Relaxed crystal structures

Co3Al2Si (P4/mmm), relaxed in PBEsol:
{"group": "P4/mmm", "cell": {"a": 2.785, "c": 8.492}, "sites": [["Co", "1a", 0, 0, 0], ["Co", "2g", 0, 0, 0.3471], ["Al", "2h", 0.5, 0.5, 0.1679], ["Si", "1d", 0.5, 0.5, 0.5]]}
